Relaxed structures from a DFT study of Al on Ru's site at the basal ⟨a⟩ edge dislocation in Ru (P63/mmc)

They can include metastable forms and reference structures, such as a clean host or a free molecule. Learned potentials proposed many of the starting structures, and made any amorphous part.

The defect in the dipole's cell (AlRu743), relaxed in PBEsol with the first 500 atoms held:
744
Lattice="41.8698 0 0 0.0729 25.5336 2.3305 0 0 9.3219" pbc="T T T"
Ru 9.901 5.577 0.554
Ru 15.733 1.311 0.733
Ru 7.262 1.406 0.698
Ru 10.095 1.443 0.69
Ru 12.938 1.419 0.696
Ru 16.022 5.474 0.738
Ru 13.245 5.621 0.669
Ru 26.88 0.746 0.822
Ru 29.653 0.678 0.839
Ru 24.102 0.865 0.804
Ru 21.319 1.009 0.784
Ru 18.534 1.159 0.763
Ru 26.981 4.971 0.786
Ru 24.264 5.072 0.781
Ru 21.541 5.201 0.775
Ru 18.815 5.339 0.767
Ru 8.628 3.496 1.405
Ru 11.547 3.532 1.365
Ru 31.076 15.544 1.428
Ru 28.512 15.559 1.446
Ru 20.036 3.173 1.536
Ru 17.249 3.324 1.504
Ru 14.428 3.473 1.461
Ru 25.691 7.139 1.548
Ru 28.376 7.061 1.546
Ru 28.44 11.312 1.517
Ru 25.809 11.398 1.529
Ru 23.187 11.537 1.545
Ru 25.926 15.669 1.498
Ru 23.345 15.846 1.531
Ru 28.304 2.821 1.577
Ru 25.554 2.906 1.566
Ru 22.799 3.031 1.552
Ru 23.013 7.254 1.551
Ru 20.35 7.39 1.56
Ru 17.712 7.539 1.58
Ru 15.136 7.723 1.636
Ru 20.576 11.691 1.563
Ru 17.971 11.848 1.583
Ru 15.368 11.998 1.605
Ru 7.533 12.089 1.621
Ru 10.146 12.115 1.636
Ru 12.755 12.094 1.623
Ru 20.738 16.004 1.55
Ru 18.112 16.15 1.561
Ru 4.835 16.262 1.568
Ru 7.493 16.35 1.574
Ru 15.468 16.273 1.569
Ru 10.153 16.38 1.577
Ru 12.812 16.356 1.575
Ru 12.62 7.874 1.74
Ru 10.159 7.818 1.769
Ru 11.422 5.6 2.842
Ru 8.68 5.588 2.918
Ru 28.592 17.646 2.932
Ru 31.086 17.719 2.886
Ru 33.555 17.657 2.933
Ru 8.665 1.425 3.028
Ru 11.523 1.447 3.008
Ru 14.332 1.374 3.049
Ru 28.467 13.443 3.032
Ru 26.085 17.808 3.018
Ru 36.075 17.835 3.034
Ru 25.491 0.802 3.143
Ru 22.711 0.936 3.125
Ru 19.927 1.083 3.104
Ru 17.135 1.235 3.081
Ru 28.34 4.937 3.118
Ru 25.622 5.018 3.114
Ru 22.904 5.135 3.109
Ru 20.179 5.269 3.102
Ru 17.424 5.408 3.087
Ru 14.637 5.551 3.055
Ru 28.409 9.181 3.082
Ru 25.753 9.265 3.088
Ru 23.11 9.389 3.096
Ru 20.483 9.535 3.108
Ru 17.877 9.694 3.126
Ru 25.853 13.541 3.052
Ru 23.251 13.691 3.074
Ru 20.646 13.848 3.094
Ru 18.035 14.002 3.112
Ru 15.413 14.139 3.127
Ru 7.516 14.218 3.138
Ru 12.781 14.225 3.141
Ru 10.149 14.255 3.145
Ru 23.505 17.998 3.076
Ru 38.666 18.003 3.083
Ru 20.871 18.149 3.099
Ru 41.309 18.143 3.099
Ru 2.106 18.274 3.105
Ru 18.208 18.285 3.106
Ru 4.784 18.389 3.108
Ru 15.529 18.399 3.109
Ru 7.47 18.469 3.11
Ru 10.157 18.503 3.111
Ru 12.845 18.476 3.11
Ru 23.964 22.217 3.147
Ru 21.185 22.365 3.122
Ru 1.918 22.499 3.104
Ru 18.419 22.509 3.104
Ru 4.67 22.621 3.091
Ru 15.664 22.633 3.09
Ru 7.418 22.709 3.08
Ru 10.166 22.745 3.076
Ru 12.916 22.717 3.08
Ru 28.269 0.706 3.165
Ru 15.295 9.866 3.158
Ru 7.577 9.971 3.202
Ru 10.145 9.992 3.228
Ru 12.716 9.982 3.209
Ru 26.804 22.048 3.212
Ru 35.439 22.073 3.187
Ru 29.651 22.044 3.258
Ru 32.563 22.01 3.283
Ru 10.095 3.496 3.707
Ru 12.965 3.523 3.729
Ru 15.847 3.402 3.819
Ru 7.219 3.535 3.766
Ru 29.798 15.538 3.765
Ru 32.359 15.541 3.765
Ru 27.219 15.601 3.803
Ru 24.638 15.758 3.849
Ru 6.004 24.78 3.836
Ru 14.339 24.794 3.835
Ru 8.776 24.852 3.818
Ru 11.563 24.857 3.816
Ru 26.929 2.857 3.902
Ru 24.178 2.965 3.89
Ru 21.42 3.101 3.875
Ru 18.645 3.248 3.851
Ru 27.032 7.095 3.877
Ru 24.351 7.192 3.88
Ru 21.679 7.32 3.885
Ru 19.028 7.463 3.896
Ru 16.419 7.627 3.931
Ru 27.124 11.348 3.852
Ru 24.496 11.463 3.868
Ru 21.881 11.614 3.884
Ru 19.273 11.769 3.903
Ru 16.671 11.926 3.925
Ru 14.065 12.057 3.946
Ru 22.046 15.927 3.871
Ru 19.427 16.079 3.886
Ru 3.511 16.205 3.895
Ru 16.792 16.215 3.895
Ru 6.163 16.311 3.901
Ru 14.141 16.321 3.902
Ru 8.823 16.374 3.906
Ru 11.482 16.376 3.906
Ru 25.163 20.055 3.914
Ru 37.018 20.067 3.911
Ru 22.414 20.2 3.89
Ru 39.795 20.197 3.889
Ru 0.649 20.329 3.881
Ru 19.677 20.339 3.882
Ru 3.369 20.455 3.876
Ru 16.955 20.466 3.876
Ru 6.086 20.557 3.871
Ru 8.803 20.618 3.868
Ru 11.521 20.618 3.868
Ru 14.239 20.567 3.871
Ru 25.485 24.225 3.919
Ru 22.684 24.381 3.895
Ru 19.899 24.53 3.872
Ru 17.116 24.674 3.852
Ru 13.884 7.835 4.021
Ru 8.841 12.116 3.961
Ru 11.449 12.112 3.962
Ru 34.244 19.921 3.964
Ru 28.156 19.956 4.011
Ru 28.278 24.123 3.964
Ru 31.118 24.094 3.968
Ru 8.9 7.882 4.086
Ru 11.399 7.853 4.086
Ru 30.942 19.965 4.109
Ru 10.269 5.571 5.209
Ru 29.826 17.681 5.232
Ru 32.326 17.655 5.23
Ru 13.051 5.58 5.301
Ru 27.34 17.704 5.299
Ru 34.816 17.721 5.333
Ru 21.319 1.009 5.445
Ru 18.533 1.158 5.423
Ru 15.732 1.314 5.398
Ru 7.263 1.408 5.362
Ru 10.099 1.441 5.35
Ru 12.938 1.415 5.354
Ru 26.981 4.971 5.446
Ru 24.264 5.072 5.442
Ru 21.542 5.2 5.436
Ru 18.805 5.34 5.428
Ru 16.055 5.485 5.403
Ru 27.08 9.217 5.416
Ru 24.429 9.324 5.422
Ru 21.794 9.461 5.431
Ru 19.177 9.613 5.447
Ru 29.773 13.424 5.356
Ru 27.157 13.481 5.372
Ru 24.552 13.614 5.393
Ru 21.949 13.77 5.415
Ru 19.341 13.926 5.434
Ru 24.804 17.913 5.388
Ru 37.364 17.922 5.394
Ru 22.193 18.076 5.422
Ru 39.986 18.074 5.423
Ru 0.77 18.21 5.434
Ru 19.542 18.219 5.433
Ru 3.444 18.335 5.437
Ru 16.87 18.346 5.438
Ru 6.126 18.435 5.439
Ru 14.188 18.442 5.44
Ru 8.813 18.493 5.441
Ru 11.502 18.498 5.441
Ru 0.54 22.431 5.442
Ru 19.799 22.439 5.442
Ru 3.295 22.563 5.428
Ru 17.041 22.574 5.428
Ru 6.044 22.671 5.416
Ru 8.793 22.734 5.408
Ru 11.54 22.739 5.406
Ru 14.29 22.681 5.415
Ru 26.879 0.745 5.482
Ru 29.655 0.68 5.501
Ru 24.102 0.865 5.465
Ru 16.585 9.782 5.469
Ru 14.003 9.938 5.516
Ru 16.725 14.076 5.45
Ru 6.198 14.183 5.463
Ru 8.833 14.246 5.474
Ru 14.098 14.19 5.466
Ru 11.465 14.251 5.474
Ru 25.371 22.137 5.498
Ru 36.843 22.145 5.501
Ru 22.573 22.291 5.466
Ru 8.864 9.995 5.552
Ru 11.425 9.997 5.553
Ru 28.251 22.013 5.587
Ru 31.119 22.04 5.611
Ru 33.997 21.997 5.553
Ru 8.654 3.524 6.037
Ru 11.563 3.492 6.06
Ru 14.411 3.491 6.104
Ru 31.078 15.544 6.089
Ru 28.507 15.555 6.109
Ru 10.173 24.868 6.145
Ru 28.303 2.821 6.237
Ru 25.555 2.905 6.227
Ru 22.8 3.03 6.213
Ru 20.034 3.174 6.195
Ru 17.253 3.323 6.17
Ru 25.691 7.139 6.209
Ru 28.375 7.061 6.207
Ru 23.013 7.254 6.212
Ru 20.35 7.39 6.219
Ru 17.717 7.541 6.242
Ru 28.44 11.312 6.177
Ru 25.809 11.4 6.19
Ru 23.187 11.538 6.206
Ru 20.576 11.691 6.224
Ru 17.971 11.849 6.244
Ru 25.928 15.674 6.16
Ru 23.345 15.846 6.192
Ru 20.739 16.005 6.21
Ru 18.112 16.15 6.222
Ru 4.835 16.262 6.229
Ru 7.493 16.349 6.235
Ru 15.468 16.273 6.23
Ru 10.152 16.38 6.238
Ru 12.812 16.356 6.235
Ru 23.795 20.131 6.23
Ru 38.414 20.13 6.224
Ru 21.04 20.27 6.215
Ru 41.158 20.264 6.215
Ru 2.01 20.394 6.209
Ru 18.316 20.404 6.209
Ru 4.727 20.509 6.204
Ru 15.597 20.52 6.204
Ru 7.445 20.594 6.2
Ru 10.162 20.626 6.198
Ru 12.879 20.6 6.2
Ru 24.083 24.305 6.236
Ru 21.291 24.456 6.213
Ru 18.507 24.604 6.193
Ru 4.617 24.726 6.174
Ru 15.727 24.736 6.174
Ru 7.388 24.823 6.159
Ru 12.949 24.831 6.153
Ru 15.139 7.734 6.302
Ru 15.369 11.998 6.266
Ru 7.533 12.088 6.28
Ru 10.145 12.115 6.297
Ru 12.755 12.094 6.286
Ru 26.579 19.988 6.261
Ru 35.618 19.996 6.271
Ru 29.694 24.09 6.309
Ru 32.552 24.109 6.29
Ru 26.886 24.164 6.268
Ru 10.139 7.82 6.431
Ru 12.633 7.89 6.387
Ru 32.526 19.946 6.404
Ru 29.79 19.934 6.478
Ru 8.727 5.606 7.514
Ru 31.066 17.72 7.548
Ru 11.46 5.591 7.553
Ru 33.562 17.645 7.607
Ru 28.604 17.662 7.579
Ru 17.135 1.237 7.741
Ru 8.673 1.441 7.674
Ru 11.529 1.432 7.689
Ru 14.325 1.382 7.705
Ru 14.614 5.551 7.693
Ru 28.409 9.181 7.743
Ru 25.753 9.266 7.749
Ru 28.466 13.443 7.695
Ru 25.854 13.541 7.713
Ru 23.251 13.691 7.735
Ru 26.087 17.817 7.684
Ru 36.074 17.832 7.694
Ru 23.509 18.001 7.739
Ru 38.669 18.001 7.742
Ru 7.418 22.709 7.742
Ru 10.167 22.744 7.737
Ru 12.915 22.716 7.74
Ru 28.265 0.705 7.822
Ru 25.493 0.8 7.807
Ru 22.712 0.935 7.785
Ru 19.926 1.083 7.765
Ru 28.34 4.937 7.779
Ru 25.622 5.018 7.775
Ru 22.904 5.135 7.77
Ru 20.178 5.269 7.763
Ru 17.427 5.41 7.752
Ru 23.109 9.389 7.757
Ru 20.483 9.535 7.768
Ru 17.878 9.694 7.788
Ru 15.296 9.871 7.82
Ru 20.646 13.849 7.755
Ru 18.035 14.002 7.772
Ru 15.413 14.14 7.789
Ru 7.516 14.219 7.8
Ru 12.781 14.225 7.801
Ru 10.149 14.255 7.806
Ru 20.871 18.149 7.758
Ru 41.309 18.143 7.761
Ru 2.105 18.275 7.767
Ru 18.207 18.285 7.767
Ru 4.785 18.389 7.769
Ru 15.53 18.399 7.77
Ru 7.469 18.47 7.771
Ru 10.158 18.503 7.772
Ru 12.845 18.476 7.771
Ru 23.968 22.215 7.813
Ru 21.182 22.366 7.782
Ru 1.919 22.499 7.765
Ru 18.419 22.508 7.765
Ru 4.671 22.622 7.751
Ru 15.664 22.633 7.752
Ru 7.572 9.978 7.861
Ru 10.147 9.992 7.889
Ru 12.711 9.979 7.872
Ru 32.588 22.04 7.914
Ru 26.789 22.065 7.855
Ru 35.429 22.061 7.863
Ru 29.669 22.006 7.952
Ru 7.233 3.523 8.403
Ru 10.09 3.501 8.373
Ru 12.978 3.547 8.415
Ru 29.799 15.545 8.422
Ru 32.359 15.534 8.429
Ru 21.419 3.101 8.536
Ru 18.647 3.249 8.515
Ru 15.836 3.402 8.469
Ru 27.032 7.094 8.539
Ru 24.351 7.193 8.541
Ru 21.679 7.32 8.545
Ru 27.124 11.346 8.514
Ru 24.496 11.464 8.529
Ru 21.881 11.613 8.545
Ru 27.218 15.601 8.463
Ru 24.641 15.761 8.508
Ru 22.045 15.927 8.533
Ru 19.428 16.078 8.547
Ru 39.789 20.197 8.549
Ru 0.649 20.33 8.542
Ru 19.678 20.338 8.543
Ru 3.37 20.455 8.537
Ru 16.956 20.466 8.537
Ru 6.086 20.557 8.532
Ru 8.803 20.615 8.529
Ru 11.521 20.622 8.529
Ru 14.238 20.566 8.532
Ru 19.899 24.531 8.533
Ru 17.116 24.675 8.513
Ru 6.003 24.781 8.498
Ru 8.778 24.85 8.479
Ru 14.338 24.793 8.495
Ru 11.565 24.858 8.479
Ru 26.929 2.857 8.563
Ru 24.178 2.964 8.551
Ru 19.03 7.463 8.559
Ru 16.42 7.631 8.595
Ru 19.273 11.769 8.564
Ru 16.671 11.928 8.587
Ru 8.841 12.112 8.62
Ru 11.449 12.118 8.625
Ru 14.064 12.053 8.607
Ru 3.511 16.204 8.556
Ru 16.792 16.216 8.557
Ru 6.163 16.312 8.562
Ru 14.141 16.32 8.564
Ru 8.823 16.373 8.567
Ru 11.483 16.377 8.567
Ru 27.972 19.916 8.646
Ru 34.109 19.956 8.64
Ru 25.195 20.064 8.578
Ru 37.046 20.061 8.569
Ru 22.405 20.2 8.551
Ru 28.279 24.119 8.621
Ru 31.122 24.092 8.628
Ru 25.484 24.228 8.584
Ru 22.684 24.38 8.554
Ru 13.888 7.837 8.66
Ru 8.905 7.877 8.739
Ru 11.405 7.865 8.753
Ru 31.312 19.96 8.766
Ru 29.821 17.669 9.887
Ru 32.321 17.66 9.899
Ru 29.773 13.418 10.015
Ru 27.158 13.485 10.033
Ru 27.336 17.702 9.981
Ru 34.813 17.72 9.978
Ru 24.803 17.91 10.046
Ru 27.08 9.218 10.076
Ru 24.429 9.323 10.083
Ru 21.794 9.461 10.093
Ru 19.177 9.613 10.107
Ru 16.581 9.779 10.133
Ru 24.551 13.611 10.053
Ru 21.949 13.771 10.076
Ru 19.341 13.926 10.095
Ru 16.725 14.075 10.112
Ru 6.198 14.181 10.124
Ru 8.833 14.248 10.134
Ru 11.465 14.249 10.136
Ru 14.098 14.192 10.126
Ru 37.364 17.924 10.055
Ru 22.192 18.076 10.081
Ru 39.985 18.074 10.086
Ru 0.77 18.21 10.094
Ru 19.542 18.219 10.095
Ru 3.444 18.335 10.098
Ru 16.87 18.346 10.099
Ru 6.126 18.434 10.101
Ru 14.188 18.444 10.101
Ru 8.813 18.495 10.102
Ru 11.502 18.497 10.102
Ru 22.571 22.291 10.124
Ru 0.54 22.431 10.102
Ru 19.8 22.439 10.104
Ru 3.295 22.563 10.089
Ru 17.041 22.575 10.089
Ru 6.044 22.671 10.077
Ru 8.793 22.735 10.068
Ru 11.541 22.739 10.069
Ru 14.289 22.68 10.076
Ru 14.004 9.938 10.177
Ru 8.863 10.001 10.21
Ru 11.424 9.991 10.218
Ru 28.238 21.991 10.223
Ru 33.982 22.011 10.238
Ru 25.381 22.137 10.17
Ru 36.852 22.145 10.153
Ru 31.124 22.035 10.268
Ru 4.617 24.724 10.837
Ru 15.725 24.739 10.833
Ru 7.392 24.823 10.816
Ru 12.953 24.833 10.817
Ru 10.167 24.869 10.807
Ru 26.602 19.988 10.945
Ru 35.639 19.993 10.914
Ru 23.791 20.129 10.887
Ru 38.411 20.131 10.888
Ru 21.041 20.27 10.877
Ru 41.159 20.264 10.876
Ru 2.01 20.394 10.87
Ru 18.316 20.404 10.87
Ru 4.728 20.509 10.865
Ru 15.597 20.52 10.865
Ru 7.445 20.593 10.861
Ru 10.162 20.626 10.859
Ru 12.88 20.6 10.861
Ru 26.892 24.157 10.934
Ru 24.082 24.303 10.898
Ru 21.292 24.456 10.874
Ru 18.506 24.604 10.854
Ru 29.687 24.105 10.951
Ru 32.544 24.093 10.967
Ru 29.75 19.946 11.086
Ru 32.478 19.928 11.131
Ru 4.472 1.298 0.74
Ru 4.174 5.47 0.748
Ru 7.104 5.578 0.68
Ru 32.44 0.684 0.838
Ru 35.213 0.749 0.819
Ru 37.987 0.864 0.803
Ru 40.769 1.004 0.784
Ru 1.678 1.148 0.762
Ru 29.698 4.915 0.788
Ru 32.415 4.919 0.787
Ru 35.134 4.975 0.784
Ru 37.848 5.07 0.779
Ru 40.572 5.195 0.774
Ru 1.429 5.333 0.766
Ru 0.192 3.167 1.536
Ru 2.964 3.31 1.513
Ru 5.789 3.47 1.456
Ru 31.063 7.032 1.546
Ru 33.749 7.064 1.547
Ru 36.45 7.144 1.548
Ru 39.114 7.255 1.546
Ru 31.072 11.28 1.512
Ru 33.706 11.315 1.517
Ru 36.338 11.406 1.53
Ru 38.963 11.54 1.545
Ru 33.65 15.555 1.456
Ru 36.231 15.684 1.505
Ru 38.817 15.851 1.536
Ru 41.43 15.998 1.55
Ru 31.05 2.79 1.58
Ru 33.8 2.824 1.575
Ru 36.546 2.906 1.565
Ru 39.299 3.032 1.552
Ru 41.768 7.387 1.555
Ru 2.553 7.529 1.576
Ru 5.149 7.698 1.621
Ru 41.579 11.688 1.56
Ru 2.317 11.837 1.58
Ru 4.921 11.983 1.602
Ru 2.19 16.139 1.561
Ru 7.663 7.888 1.708
Ru 5.598 5.535 3.047
Ru 31.077 13.42 3.021
Ru 33.689 13.446 3.037
Ru 36.599 0.801 3.142
Ru 39.378 0.939 3.123
Ru 0.288 1.074 3.104
Ru 3.072 1.222 3.083
Ru 5.876 1.365 3.051
Ru 31.058 4.909 3.119
Ru 33.775 4.939 3.116
Ru 36.49 5.019 3.111
Ru 39.208 5.136 3.11
Ru 0.063 5.265 3.1
Ru 2.804 5.4 3.092
Ru 31.069 9.156 3.079
Ru 33.729 9.184 3.081
Ru 36.386 9.272 3.086
Ru 39.031 9.389 3.096
Ru 41.662 9.533 3.103
Ru 2.404 9.681 3.122
Ru 36.301 13.552 3.052
Ru 38.905 13.688 3.078
Ru 41.515 13.848 3.093
Ru 2.26 13.991 3.111
Ru 4.883 14.128 3.126
Ru 38.25 22.215 3.148
Ru 41.029 22.361 3.12
Ru 31.045 0.667 3.172
Ru 33.829 0.709 3.159
Ru 4.991 9.848 3.151
Ru 4.374 3.386 3.817
Ru 29.757 11.285 3.844
Ru 32.389 11.289 3.844
Ru 34.942 15.609 3.811
Ru 29.678 2.797 3.911
Ru 32.426 2.8 3.91
Ru 35.173 2.861 3.901
Ru 37.921 2.957 3.883
Ru 40.679 3.09 3.869
Ru 1.574 3.24 3.858
Ru 29.72 7.038 3.876
Ru 32.408 7.041 3.875
Ru 35.097 7.097 3.877
Ru 37.775 7.196 3.861
Ru 40.449 7.321 3.864
Ru 1.232 7.456 3.894
Ru 3.857 7.608 3.921
Ru 35.024 11.349 3.854
Ru 37.654 11.48 3.862
Ru 40.273 11.623 3.878
Ru 1.013 11.761 3.901
Ru 3.618 11.913 3.922
Ru 6.225 12.043 3.942
Ru 37.52 15.776 3.851
Ru 40.12 15.93 3.873
Ru 0.873 16.072 3.886
Ru 36.746 24.234 3.919
Ru 39.541 24.379 3.893
Ru 0.451 24.523 3.873
Ru 3.229 24.662 3.854
Ru 6.406 7.81 3.983
Ru 33.953 24.124 3.956
Ru 40.768 1.004 5.444
Ru 1.68 1.147 5.425
Ru 4.472 1.295 5.398
Ru 29.699 4.918 5.45
Ru 32.416 4.917 5.449
Ru 35.132 4.971 5.444
Ru 37.849 5.043 5.439
Ru 40.571 5.17 5.434
Ru 1.426 5.331 5.427
Ru 4.201 5.464 5.407
Ru 6.973 5.612 5.356
Ru 29.739 9.16 5.411
Ru 32.399 9.159 5.412
Ru 35.059 9.223 5.413
Ru 37.712 9.36 5.421
Ru 40.354 9.499 5.424
Ru 1.102 9.605 5.442
Ru 32.38 13.419 5.356
Ru 34.995 13.492 5.375
Ru 37.604 13.62 5.395
Ru 40.211 13.774 5.416
Ru 0.953 13.92 5.434
Ru 3.57 14.062 5.448
Ru 32.441 0.681 5.499
Ru 35.211 0.748 5.481
Ru 37.988 0.865 5.463
Ru 3.703 9.759 5.466
Ru 6.28 9.924 5.505
Ru 39.644 22.29 5.46
Ru 5.779 3.459 6.131
Ru 33.645 15.562 6.115
Ru 31.052 2.791 6.241
Ru 33.798 2.823 6.237
Ru 36.542 2.9 6.228
Ru 39.299 3.041 6.212
Ru 0.196 3.161 6.199
Ru 2.969 3.312 6.17
Ru 31.064 7.032 6.207
Ru 33.764 7.065 6.206
Ru 36.422 7.139 6.214
Al 39.115 7.257 6.21
Ru 41.791 7.387 6.225
Ru 2.544 7.529 6.231
Ru 31.072 11.279 6.172
Ru 33.705 11.317 6.178
Ru 36.334 11.413 6.191
Ru 38.962 11.527 6.205
Ru 41.582 11.697 6.223
Ru 2.318 11.838 6.24
Ru 36.231 15.686 6.166
Ru 38.818 15.837 6.194
Ru 41.43 16.002 6.212
Ru 2.19 16.139 6.222
Ru 38.146 24.303 6.234
Ru 40.93 24.448 6.213
Ru 1.84 24.592 6.194
Ru 5.147 7.694 6.28
Ru 4.921 11.984 6.263
Ru 35.34 24.164 6.268
Ru 7.67 7.877 6.382
Ru 3.073 1.222 7.744
Ru 5.872 1.363 7.714
Ru 5.576 5.539 7.726
Ru 31.069 9.156 7.739
Ru 33.729 9.185 7.744
Ru 36.389 9.267 7.746
Ru 31.076 13.42 7.682
Ru 33.688 13.445 7.696
Ru 36.302 13.541 7.715
Ru 38.905 13.696 7.737
Ru 31.05 0.666 7.833
Ru 33.825 0.71 7.824
Ru 36.601 0.811 7.801
Ru 39.378 0.934 7.785
Ru 0.286 1.081 7.764
Ru 31.058 4.91 7.779
Ru 33.774 4.939 7.779
Ru 36.493 5.022 7.772
Ru 39.21 5.106 7.77
Ru 0.058 5.268 7.763
Ru 2.807 5.4 7.753
Ru 39.029 9.428 7.757
Ru 41.66 9.527 7.766
Ru 2.404 9.684 7.784
Ru 4.991 9.845 7.811
Ru 41.513 13.838 7.756
Ru 2.259 13.991 7.771
Ru 4.883 14.127 7.787
Ru 38.255 22.218 7.805
Ru 41.027 22.357 7.782
Ru 40.683 3.09 8.538
Ru 1.575 3.241 8.515
Ru 4.366 3.386 8.487
Ru 29.72 7.039 8.537
Ru 32.407 7.039 8.537
Ru 35.094 7.098 8.537
Ru 37.761 7.193 8.547
Ru 29.757 11.287 8.504
Ru 32.388 11.287 8.504
Ru 35.024 11.35 8.513
Ru 37.65 11.477 8.532
Ru 40.276 11.623 8.545
Ru 34.94 15.609 8.471
Ru 37.521 15.771 8.513
Ru 40.121 15.93 8.534
Ru 0.872 16.07 8.547
Ru 0.45 24.519 8.534
Ru 3.23 24.662 8.515
Ru 29.678 2.797 8.57
Ru 32.424 2.799 8.571
Ru 35.175 2.863 8.561
Ru 37.918 2.958 8.552
Ru 40.464 7.322 8.554
Ru 1.237 7.456 8.552
Ru 3.858 7.607 8.583
Ru 1.013 11.759 8.561
Ru 3.619 11.911 8.582
Ru 6.224 12.046 8.604
Ru 33.955 24.127 8.621
Ru 36.746 24.229 8.578
Ru 39.541 24.389 8.555
Ru 6.41 7.81 8.658
Ru 32.38 13.422 10.019
Ru 34.997 13.486 10.035
Ru 29.739 9.159 10.072
Ru 32.398 9.161 10.071
Ru 35.059 9.221 10.076
Ru 37.711 9.332 10.08
Ru 40.349 9.466 10.09
Ru 1.102 9.605 10.103
Ru 3.701 9.762 10.125
Ru 37.604 13.623 10.058
Ru 40.21 13.773 10.079
Ru 0.952 13.918 10.094
Ru 3.57 14.062 10.11
Ru 39.642 22.287 10.123
Ru 6.283 9.922 10.167
Ru 35.346 24.168 10.925
Ru 38.145 24.304 10.895
Ru 40.931 24.448 10.874
Ru 1.839 24.593 10.854
